Relaxed surfaces of ZnMg2O3 (I4/mmm)

Miller indices refer to the conventional cell with roughly a = 3.0 Å, c = 12.7 Å. A slab's termination, or an adsorbate's site, needn't be the most stable one. Unless it was free, the lattice is the bulk crystal's, which may come from another functional.

A (110) slab (8 Mg, 12 O and 4 Zn atoms), relaxed in r2SCAN:
24
Lattice="4.2306 0 0 -2.1153 6.3339 0 0 0 20.6659" pbc="T T F"
O 2.115 0 7.101
Zn 0 0 7.161
O 0 2.116 7.16
Mg 2.115 2.097 7.198
Mg 0 4.237 7.198
O 2.115 4.218 7.16
Zn 2.115 0 9.247
O 0 0 9.284
Mg 0 2.092 9.279
O 2.115 2.131 9.28
O 0 4.203 9.28
Mg 2.115 4.242 9.279
Zn 0 0 11.419
O 2.115 0 11.382
O 0 2.131 11.386
Mg 2.115 2.092 11.387
Mg 0 4.242 11.387
O 2.115 4.203 11.386
Zn 2.115 0 13.505
Mg 0 2.097 13.468
O 2.115 2.116 13.506
O 0 4.218 13.506
Mg 2.115 4.237 13.468
O 0 0 13.565

A (110) slab with H added as an adsorbate (1 H, 16 Mg, 24 O and 8 Zn atoms, net moment 0.7 μB), relaxed in r2SCAN with the first 24 atoms held:
49
Lattice="2.1153 6.3339 0 -8.4612 0 0 0 0 20.6659" pbc="T T F"
O -6.346 0 5.851
Zn -4.231 0 5.911
O -2.115 0 5.851
Zn 0 0 5.911
Mg -6.346 2.097 5.948
O -4.231 2.116 5.91
Mg -2.115 2.097 5.948
O 0 2.116 5.91
O -6.346 4.218 5.91
Mg -4.231 4.237 5.948
O -2.115 4.218 5.91
Mg 0 4.237 5.948
Zn -6.346 0 7.997
O -4.231 0 8.034
Zn -2.115 0 7.997
O 0 0 8.034
O -6.346 2.131 8.03
Mg -4.231 2.092 8.029
O -2.115 2.131 8.03
Mg 0 2.092 8.029
Mg -6.346 4.242 8.029
O -4.231 4.203 8.03
Mg -2.115 4.242 8.029
O 0 4.203 8.03
Zn 0 0 10.057
O -4.234 2.123 10.142
O -2.112 4.211 10.142
Zn -4.231 0 10.163
O -2.071 0.004 10.181
Mg -6.346 2.084 10.154
Mg -2.115 2.094 10.151
O 0.004 2.104 10.17
O -6.349 4.23 10.17
Mg -4.231 4.24 10.151
Mg 0 4.25 10.154
O -4.275 6.33 10.181
Mg -4.223 2.106 12.244
Mg -2.122 4.228 12.244
O -4.23 0 12.308
Zn -2.191 0.002 12.333
O -6.355 2.112 12.256
O -2.107 2.13 12.255
Mg -0.008 2.165 12.269
Mg -6.338 4.169 12.269
O -4.239 4.204 12.256
O 0.009 4.221 12.256
Zn -4.155 6.331 12.334
O 0 0 12.766
H -0.002 0 13.75

A (110) slab with H added as an adsorbate (1 H, 16 Mg, 24 O and 8 Zn atoms, net moment 1 μB), relaxed in r2SCAN with the first 24 atoms held:
49
Lattice="2.1153 6.3339 0 -8.4612 0 0 0 0 20.6659" pbc="T T F"
O -6.346 0 5.851
Zn -4.231 0 5.911
O -2.115 0 5.851
Zn 0 0 5.911
Mg -6.346 2.097 5.948
O -4.231 2.116 5.91
Mg -2.115 2.097 5.948
O 0 2.116 5.91
O -6.346 4.218 5.91
Mg -4.231 4.237 5.948
O -2.115 4.218 5.91
Mg 0 4.237 5.948
Zn -6.346 0 7.997
O -4.231 0 8.034
Zn -2.115 0 7.997
O 0 0 8.034
O -6.346 2.131 8.03
Mg -4.231 2.092 8.029
O -2.115 2.131 8.03
Mg 0 2.092 8.029
Mg -6.346 4.242 8.029
O -4.231 4.203 8.03
Mg -2.115 4.242 8.029
O 0 4.203 8.03
O -6.346 0 10.12
Mg -6.346 2.093 10.133
O -4.231 2.131 10.128
Mg -2.115 2.091 10.139
O 0 2.129 10.128
O -6.345 4.203 10.128
Mg -4.23 4.241 10.133
O -2.116 4.205 10.128
Mg 0 4.243 10.139
Zn -4.23 0.001 10.167
O -2.115 0 10.191
Zn 2.115 6.333 10.167
Zn -6.346 0 12.249
O -6.345 2.119 12.247
Mg -4.232 2.102 12.211
O -2.117 2.138 12.233
Mg 0.003 2.097 12.211
Mg -6.343 4.232 12.211
O -4.232 4.215 12.247
Mg -2.117 4.238 12.212
O 0.002 4.196 12.234
O -8.428 -0.001 12.289
O -4.263 0.001 12.29
Zn -2.115 0 12.334
H -2.107 0.002 13.999

A (110) slab (16 Mg, 24 O and 8 Zn atoms), relaxed in r2SCAN with the first 24 atoms held:
48
Lattice="2.1153 6.3339 0 -8.4612 0 0 0 0 20.6659" pbc="T T F"
O -6.346 0 5.851
Zn -4.231 0 5.911
O -2.115 0 5.851
Zn 0 0 5.911
Mg -6.346 2.097 5.948
O -4.231 2.116 5.91
Mg -2.115 2.097 5.948
O 0 2.116 5.91
O -6.346 4.218 5.91
Mg -4.231 4.237 5.948
O -2.115 4.218 5.91
Mg 0 4.237 5.948
Zn -6.346 0 7.997
O -4.231 0 8.034
Zn -2.115 0 7.997
O 0 0 8.034
O -6.346 2.131 8.03
Mg -4.231 2.092 8.029
O -2.115 2.131 8.03
Mg 0 2.092 8.029
Mg -6.346 4.242 8.029
O -4.231 4.203 8.03
Mg -2.115 4.242 8.029
O 0 4.203 8.03
O -6.346 0 10.132
O -2.115 0 10.131
Mg -6.346 2.092 10.137
O -4.231 2.131 10.135
Mg -2.115 2.093 10.137
O 0 2.131 10.135
O -6.346 4.203 10.136
Mg -4.231 4.241 10.137
O -2.115 4.203 10.135
Mg 0 4.241 10.137
Zn -4.231 0 10.169
Zn 0 0 10.169
Mg -4.23 2.097 12.217
Mg 0 2.097 12.218
Mg -6.346 4.236 12.218
Mg -2.115 4.237 12.217
Zn -6.347 0 12.254
O -4.23 0 12.314
Zn -2.114 0 12.253
O 0 0 12.317
O -6.346 2.115 12.256
O -2.115 2.116 12.255
O -4.231 4.218 12.256
O 0 4.218 12.256
